Relaxed surfaces of TaB2 (P6/mmm)

Miller indices refer to the conventional cell with roughly a = 3.1 Å, c = 3.2 Å. A slab's termination, or an adsorbate's site, needn't be the most stable one. Unless it was free, the lattice is the bulk crystal's, which may come from another functional.

A (10-11) slab (8 B and 4 Ta atoms), relaxed in r2SCAN:
12
Lattice="3.0901 0 0 1.5451 4.2534 0 0 0 21.8336" pbc="T T F"
B 1.545 0.835 7.49
B 3.09 0.202 7.822
Ta 3.09 2.638 7.895
B 1.545 3.349 9.54
Ta 1.545 0.915 9.887
B 3.09 2.751 10.205
B 3.09 1.591 11.629
Ta 1.545 3.426 11.947
B 1.545 0.993 12.293
Ta 3.09 1.704 13.939
B 3.09 4.14 14.011
B 1.545 3.507 14.344

A (10-11) slab with O added as an adsorbate (24 B, 1 O and 12 Ta atoms), relaxed in r2SCAN with the first 18 atoms held:
37
Lattice="4.6352 4.2534 0 -4.6352 4.2534 0 0 0 21.8336" pbc="T T F"
B -3.09 5.089 6.24
B 0 5.089 6.24
B 3.09 5.089 6.24
B 0 0.202 6.572
Ta 0 2.638 6.645
B -1.545 4.455 6.572
B 1.545 4.455 6.572
Ta -1.545 6.891 6.645
Ta 1.545 6.891 6.645
B -1.545 3.349 8.29
B 1.545 3.349 8.29
B 0 7.602 8.29
Ta -3.09 5.169 8.637
Ta 0 5.169 8.637
Ta 3.09 5.169 8.637
B 0 2.751 8.955
B -1.545 7.004 8.955
B 1.545 7.004 8.955
B 0.005 1.602 10.382
B -1.545 5.858 10.37
B 1.54 5.856 10.382
Ta -1.545 3.441 10.707
Ta 1.542 3.441 10.688
Ta 0.003 7.694 10.688
B -3.075 5.256 11.04
B -0.015 5.256 11.04
B 3.09 5.271 11.066
B -3.114 4.224 12.607
B 0.023 4.224 12.607
Ta -0.017 1.751 12.716
B 3.09 4.137 12.657
Ta -1.545 6.015 12.681
Ta 1.561 6.004 12.716
B 1.538 3.556 13.089
B 0.007 7.81 13.089
B -1.546 3.694 13.231
O -1.545 2.507 14.028
